Relaxed structures from a DFT study of Pt(MeCp)Me3 adsorbed on Si0.5Ge0.5(100)-(2×1), with one H on each dimer atom

They can include metastable forms and reference structures, such as a clean host or a free molecule. Learned potentials proposed many of the starting structures, and made any amorphous part.

A slab (C9Ge28H40PtSi28), relaxed in r2SCAN+rVV10 with the first 32 atoms held:
106
Lattice="11.0667 0 0 0 11.0667 0 0 0 32" pbc="T T F"
H 3.598 0.842 5.015
H 9.121 0.841 5.006
H 4.704 1.916 5.021
H 10.257 1.954 5.036
H 0.807 3.582 5.037
H 6.372 3.599 5.017
H 1.93 4.685 5.029
H 7.483 4.721 5.046
H 9.133 6.326 5.044
H 3.584 6.371 5
H 4.724 7.489 5.036
H 10.237 7.505 5.044
H 0.831 9.102 5.049
H 6.342 9.119 5.042
H 1.928 10.234 5.017
H 7.467 10.225 5.018
Ge 2.767 0 5.959
Ge 8.3 0 5.959
Si 0 2.767 5.959
Ge 5.533 2.767 5.959
Ge 2.767 5.533 5.959
Si 8.3 5.533 5.959
Si 0 8.3 5.959
Si 5.533 8.3 5.959
Si 1.383 1.383 7.343
Ge 6.917 1.383 7.343
Si 4.15 4.15 7.343
Ge 9.683 4.15 7.343
Si 1.383 6.917 7.343
Si 6.917 6.917 7.343
Ge 4.15 9.683 7.343
Ge 9.683 9.683 7.343
Si 2.724 2.808 8.675
Si 0.051 5.513 8.704
Ge 5.533 5.533 8.719
Ge 2.754 8.276 8.742
Si 8.259 8.302 8.689
Si 5.549 11.048 8.716
Ge 11.064 0.046 8.758
Ge 8.331 2.741 8.787
Ge 4.118 1.387 9.985
Ge 9.667 6.9 9.99
Si 1.37 4.13 10.138
Si 6.93 4.163 10.059
Si 1.395 9.703 10.05
Si 9.716 1.399 10.227
Ge 4.162 6.915 10.222
Ge 6.906 9.665 10.169
Ge 5.529 2.782 11.369
Si 8.277 5.542 11.356
Ge 11.056 8.33 11.361
Si 2.768 11.056 11.35
Si 0.038 2.764 11.578
Ge 2.732 5.491 11.624
Si 5.536 8.302 11.639
Ge 8.342 11.059 11.632
Si 1.459 1.285 12.817
Ge 9.632 4.237 12.848
Si 6.988 6.836 12.844
Si 4.08 9.772 12.83
Ge 6.828 1.437 12.922
Ge 1.292 6.995 12.927
Si 9.781 9.612 12.911
Ge 4.224 4.077 12.968
Si 5.001 0.447 14.1
Ge 3.263 2.16 14.143
Si 6.072 5.078 14.124
Si 10.523 6.061 14.112
Ge 8.796 7.786 14.115
Ge 2.265 8.886 14.126
Si 0.508 10.597 14.072
Ge 7.776 3.317 14.155
H 5.352 0.033 15.491
H 2.111 4.96 15.539
H 5.755 5.496 15.521
H 10.865 5.657 15.501
H 0.165 11.017 15.465
H 2.835 2.464 15.584
H 8.175 2.955 15.597
H 8.379 8.147 15.55
H 2.673 8.569 15.572
H 10.684 3.297 16.186
H 2.9 6.327 16.356
C 2.62 5.277 16.453
H 3.525 4.681 16.582
H 8.95 5.319 16.795
H 0.289 7.179 17.092
C 10.902 3.396 17.24
H 1.546 1.971 17.541
C 9.018 5.085 17.858
H 1.836 7.593 17.859
C 0.863 2.695 17.955
C 0.934 6.989 17.954
H 8.093 4.574 18.142
Pt 1.357 4.977 18.055
C 10.199 4.225 18.152
H 9.061 6.024 18.412
H 3.539 6.362 18.682
H 0.411 7.276 18.869
C 2.991 5.555 19.167
C 0.791 3.101 19.309
H 3.653 4.695 19.282
C 10.809 4.056 19.44
H 1.443 2.769 20.103
H 2.652 5.891 20.149
H 10.489 4.535 20.354

A slab (C9Ge28H40PtSi28), relaxed in r2SCAN+rVV10 with the first 32 atoms held:
106
Lattice="11.0667 0 0 0 11.0667 0 0 0 32" pbc="T T F"
H 3.598 0.842 5.015
H 9.121 0.841 5.006
H 4.704 1.916 5.021
H 10.257 1.954 5.036
H 0.807 3.582 5.037
H 6.372 3.599 5.017
H 1.93 4.685 5.029
H 7.483 4.721 5.046
H 9.133 6.326 5.044
H 3.584 6.371 5
H 4.724 7.489 5.036
H 10.237 7.505 5.044
H 0.831 9.102 5.049
H 6.342 9.119 5.042
H 1.928 10.234 5.017
H 7.467 10.225 5.018
Ge 2.767 0 5.959
Ge 8.3 0 5.959
Si 0 2.767 5.959
Ge 5.533 2.767 5.959
Ge 2.767 5.533 5.959
Si 8.3 5.533 5.959
Si 0 8.3 5.959
Si 5.533 8.3 5.959
Si 1.383 1.383 7.343
Ge 6.917 1.383 7.343
Si 4.15 4.15 7.343
Ge 9.683 4.15 7.343
Si 1.383 6.917 7.343
Si 6.917 6.917 7.343
Ge 4.15 9.683 7.343
Ge 9.683 9.683 7.343
Si 2.726 2.806 8.675
Si 0.052 5.512 8.7
Ge 5.533 5.534 8.723
Ge 2.753 8.278 8.742
Si 8.257 8.304 8.688
Si 5.549 11.047 8.713
Ge 11.064 0.045 8.762
Ge 8.331 2.74 8.787
Ge 4.119 1.381 9.985
Ge 9.668 6.9 9.98
Si 1.37 4.13 10.133
Si 6.933 4.163 10.062
Si 1.396 9.701 10.058
Si 9.712 1.398 10.23
Ge 4.163 6.923 10.224
Ge 6.902 9.667 10.169
Ge 5.535 2.772 11.366
Si 8.288 5.544 11.35
Ge 11.05 8.324 11.362
Si 2.771 11.053 11.358
Si 0.038 2.767 11.571
Ge 2.73 5.495 11.617
Si 5.535 8.31 11.647
Ge 8.334 11.058 11.636
Si 1.456 1.292 12.81
Ge 9.64 4.238 12.845
Si 6.998 6.84 12.832
Ge 6.824 1.435 12.939
Ge 4.228 4.077 12.948
Ge 1.284 6.989 12.929
Si 9.774 9.607 12.91
Si 4.08 9.779 12.855
Si 4.986 0.468 14.128
Ge 3.243 2.186 14.145
Si 6.092 5.066 14.088
Si 10.526 6.048 14.138
Ge 8.799 7.779 14.123
Ge 2.245 8.889 14.125
Si 0.498 10.604 14.06
Ge 7.793 3.316 14.152
H 5.338 0.06 15.521
H 5.768 5.473 15.48
H 10.866 5.649 15.536
H 0.156 11.018 15.454
H 2.781 2.534 15.568
H 8.197 2.99 15.598
H 8.366 8.148 15.552
H 2.598 8.554 15.581
H 3.389 5.806 15.784
H 5.233 7.761 15.853
H 5.311 3.216 16.323
C 3.39 5.978 16.85
C 5.073 7.966 16.913
H 4.659 8.974 16.998
H 7.069 5.793 17.304
C 5.214 3.054 17.401
H 6.046 7.967 17.409
C 4.149 6.969 17.525
H 4.376 2.378 17.584
H 1.911 4.466 17.606
H 6.13 2.589 17.767
C 2.604 5.266 17.816
H 7.448 4.286 18.162
C 6.871 5.209 18.207
Pt 4.846 4.859 18.324
C 3.847 6.862 18.923
C 2.88 5.824 19.086
H 7.182 5.78 19.084
H 4.242 7.496 19.701
H 6.278 3.342 19.973
C 5.307 3.83 20.046
H 2.457 5.5 20.025
H 4.54 3.075 20.226
H 5.325 4.539 20.875

A slab (C9Ge28H40PtSi28), relaxed in r2SCAN+rVV10 with the first 32 atoms held:
106
Lattice="11.0667 0 0 0 11.0667 0 0 0 32" pbc="T T F"
H 3.598 0.842 5.015
H 9.121 0.841 5.006
H 4.704 1.916 5.021
H 10.257 1.954 5.036
H 0.807 3.582 5.037
H 6.372 3.599 5.017
H 1.93 4.685 5.029
H 7.483 4.721 5.046
H 9.133 6.326 5.044
H 3.584 6.371 5
H 4.724 7.489 5.036
H 10.237 7.505 5.044
H 0.831 9.102 5.049
H 6.342 9.119 5.042
H 1.928 10.234 5.017
H 7.467 10.225 5.018
Ge 2.767 0 5.959
Ge 8.3 0 5.959
Si 0 2.767 5.959
Ge 5.533 2.767 5.959
Ge 2.767 5.533 5.959
Si 8.3 5.533 5.959
Si 0 8.3 5.959
Si 5.533 8.3 5.959
Si 1.383 1.383 7.343
Ge 6.917 1.383 7.343
Si 4.15 4.15 7.343
Ge 9.683 4.15 7.343
Si 1.383 6.917 7.343
Si 6.917 6.917 7.343
Ge 4.15 9.683 7.343
Ge 9.683 9.683 7.343
Si 2.725 2.807 8.676
Si 0.051 5.512 8.702
Ge 5.532 5.534 8.721
Ge 2.753 8.278 8.74
Si 8.259 8.303 8.69
Si 5.548 11.048 8.715
Ge 11.064 0.044 8.761
Ge 8.333 2.74 8.784
Ge 4.119 1.385 9.988
Ge 9.668 6.899 9.985
Si 1.369 4.13 10.137
Si 6.935 4.163 10.055
Si 1.396 9.699 10.055
Si 9.714 1.399 10.227
Ge 4.16 6.92 10.222
Ge 6.904 9.667 10.17
Ge 5.54 2.779 11.364
Si 8.28 5.543 11.351
Ge 11.059 8.318 11.365
Si 2.767 11.054 11.354
Si 0.035 2.765 11.577
Ge 2.729 5.496 11.621
Si 5.533 8.307 11.641
Ge 8.338 11.061 11.634
Si 1.457 1.288 12.814
Ge 9.63 4.237 12.847
Si 6.989 6.838 12.835
Si 4.078 9.777 12.841
Ge 6.829 1.44 12.936
Ge 4.232 4.082 12.945
Ge 1.288 6.986 12.944
Si 9.779 9.607 12.902
Si 4.99 0.462 14.11
Ge 3.26 2.184 14.127
Si 6.073 5.081 14.111
Si 10.511 6.053 14.13
Ge 8.792 7.787 14.111
Ge 2.263 8.883 14.136
Si 0.502 10.594 14.063
Ge 7.78 3.325 14.164
H 5.332 0.052 15.506
H 2.815 2.549 15.546
H 5.752 5.513 15.502
H 10.821 5.651 15.531
H 8.366 8.156 15.541
H 0.133 11.004 15.451
H 8.196 2.988 15.607
H 2.363 4.931 15.619
H 2.663 8.562 15.584
H 0.403 2.46 16.188
C 2.563 5.391 16.592
H 3.584 5.771 16.601
H 1.875 6.226 16.741
H 2.395 0.599 16.789
C 0.533 2.648 17.244
H 4.759 4.049 17.161
H 4.202 2.379 17.397
H 10.359 4.488 17.59
C 2.034 0.598 17.818
C 4.208 3.384 17.828
H 1.382 10.795 17.934
C 11.007 3.723 17.988
C 1.293 1.85 18.14
Pt 2.256 3.996 18.079
H 2.889 0.464 18.482
H 4.712 3.356 18.796
H 4.035 5.791 18.898
C 0.34 3.585 19.337
C 3.077 5.447 19.287
H 2.39 6.293 19.346
C 1.19 2.443 19.439
H 0.074 4.249 20.145
H 1.638 2.056 20.342
H 3.227 5.025 20.282

A slab (C9Ge28H40PtSi28), relaxed in r2SCAN+rVV10 with the first 32 atoms held:
106
Lattice="11.0667 0 0 0 11.0667 0 0 0 32" pbc="T T F"
H 3.598 0.842 5.015
H 9.121 0.841 5.006
H 4.704 1.916 5.021
H 10.257 1.954 5.036
H 0.807 3.582 5.037
H 6.372 3.599 5.017
H 1.93 4.685 5.029
H 7.483 4.721 5.046
H 9.133 6.326 5.044
H 3.584 6.371 5
H 4.724 7.489 5.036
H 10.237 7.505 5.044
H 0.831 9.102 5.049
H 6.342 9.119 5.042
H 1.928 10.234 5.017
H 7.467 10.225 5.018
Ge 2.767 0 5.959
Ge 8.3 0 5.959
Si 0 2.767 5.959
Ge 5.533 2.767 5.959
Ge 2.767 5.533 5.959
Si 8.3 5.533 5.959
Si 0 8.3 5.959
Si 5.533 8.3 5.959
Si 1.383 1.383 7.343
Ge 6.917 1.383 7.343
Si 4.15 4.15 7.343
Ge 9.683 4.15 7.343
Si 1.383 6.917 7.343
Si 6.917 6.917 7.343
Ge 4.15 9.683 7.343
Ge 9.683 9.683 7.343
Si 2.724 2.807 8.675
Si 0.05 5.512 8.702
Ge 5.534 5.533 8.722
Ge 2.752 8.278 8.742
Si 8.259 8.302 8.689
Si 5.551 11.046 8.712
Ge 11.064 0.046 8.762
Ge 8.333 2.739 8.787
Ge 4.12 1.383 9.979
Ge 9.664 6.896 9.986
Si 1.365 4.128 10.135
Si 6.935 4.16 10.06
Si 1.395 9.702 10.058
Si 9.716 1.399 10.232
Ge 4.16 6.919 10.221
Ge 6.907 9.667 10.168
Ge 5.533 2.773 11.362
Si 8.284 5.536 11.359
Ge 11.051 8.321 11.362
Si 2.775 11.057 11.352
Si 0.035 2.767 11.584
Ge 2.725 5.491 11.615
Si 5.537 8.306 11.637
Ge 8.339 11.059 11.636
Si 1.467 1.292 12.812
Si 6.987 6.835 12.833
Si 4.085 9.775 12.837
Ge 6.825 1.437 12.932
Ge 4.221 4.072 12.943
Ge 9.632 4.236 12.867
Ge 1.282 6.984 12.929
Si 9.779 9.607 12.911
Si 0.52 10.595 14.048
Si 4.995 0.455 14.115
Ge 3.259 2.175 14.15
Si 6.057 5.08 14.104
Si 10.521 6.054 14.146
Ge 8.788 7.779 14.116
Ge 2.266 8.876 14.118
Ge 7.763 3.327 14.159
H 0.181 11.024 15.432
H 5.353 0.039 15.505
H 5.715 5.494 15.497
H 10.863 5.671 15.547
H 8.329 8.145 15.535
H 2.837 2.518 15.585
H 8.141 2.988 15.608
H 2.655 8.545 15.569
H 10.656 2.267 15.794
H 8.868 10.743 15.936
H 10.849 8.933 16.521
C 10.808 2.642 16.81
H 0.77 2.99 16.907
H 10.134 3.483 16.986
C 8.873 10.828 17.012
H 1.52 0.036 17.242
H 7.444 1.452 17.391
C 10.493 8.857 17.549
H 9.952 7.911 17.641
C 8.116 0.705 17.784
C 9.607 10.002 17.905
H 1.951 1.561 18.044
C 1.323 0.672 18.108
Pt 10.386 1.136 18.155
H 0.296 8.81 18.207
H 1.574 0.129 19.022
C 8.39 0.46 19.149
C 9.322 10.45 19.236
H 0.752 3.084 19.26
C 10.925 2.54 19.56
H 10.102 3.246 19.682
H 7.988 1.015 19.984
H 9.71 10.011 20.142
H 0.049 2.033 20.508
